Relaxed point defects in Te2Ga11As9 (P3m1)

Each is one defect in a periodic cell, named by the atoms that it adds and removes. Nearby atoms may have rearranged, and its site needn't be the most stable one. Unless it was free, the lattice is the bulk crystal's, which may come from another functional.

One interstitial H atom (As27Ga33HTe6), relaxed in r2SCAN with the lattice free:
67
Lattice="-6.0706 -3.5048 0 6.0706 -3.5048 0 -0.0001 -0.0002 38.3291" pbc="T T T"
Te -6.055 -3.5 0.489
Te -2.009 -3.5 0.489
Te 2.039 -3.501 0.489
Ga -4.032 -4.669 1.736
Ga 0.015 -4.669 1.736
Ga -2.009 -1.164 1.736
As -4.032 -4.669 4.164
As 0.014 -4.668 4.164
As -2.008 -1.163 4.164
Ga -2.009 -5.837 4.966
Ga -4.032 -2.332 4.964
Ga 0.015 -2.332 4.966
As -2.009 -5.837 7.405
As -4.032 -2.332 7.403
As 0.015 -2.332 7.405
Ga -6.055 -3.5 8.207
Ga -2.009 -3.5 8.207
Ga 2.039 -3.501 8.207
As -6.055 -3.5 10.658
As -2.009 -3.5 10.658
As 2.038 -3.5 10.658
Ga -4.032 -4.669 11.462
Ga 0.015 -4.669 11.462
Ga -2.008 -1.164 11.462
As -4.032 -4.669 13.913
As 0.015 -4.669 13.913
As -2.009 -1.164 13.913
Ga -2.009 -5.837 14.715
Ga -4.032 -2.332 14.715
Ga 0.015 -2.332 14.715
As -2.009 -5.837 17.169
As -4.032 -2.332 17.169
As 0.015 -2.332 17.169
Ga -6.056 -3.5 17.969
Ga -2.009 -3.5 17.969
Ga 2.038 -3.5 17.969
As -6.056 -3.5 20.427
As -2.009 -3.5 20.427
As 2.038 -3.5 20.427
Ga -4.032 -4.669 21.222
Ga 0.015 -4.669 21.222
Ga -2.009 -1.164 21.222
As -4.032 -4.669 23.682
As 0.015 -4.669 23.682
As -2.009 -1.164 23.682
Ga -2.009 -5.837 24.476
Ga -4.032 -2.332 24.476
Ga 0.015 -2.332 24.476
As -2.009 -5.837 26.941
As -4.032 -2.332 26.941
As 0.015 -2.332 26.941
Ga -6.055 -3.5 27.723
Ga -2.009 -3.5 27.723
Ga 2.038 -3.501 27.723
As -6.057 -3.501 30.198
As -2.007 -3.501 30.198
As 2.038 -3.498 30.198
Ga -4.032 -4.665 30.959
Ga 0.018 -4.67 30.959
Ga -2.011 -1.166 30.959
Te -0.071 -4.619 33.627
Te 2.038 -1.263 33.627
Te -1.922 -1.114 33.627
Ga -4.032 -2.332 34.53
Ga -2.009 -5.837 35.354
Ga 0.015 -2.332 35.354
H -4.032 -2.332 36.085
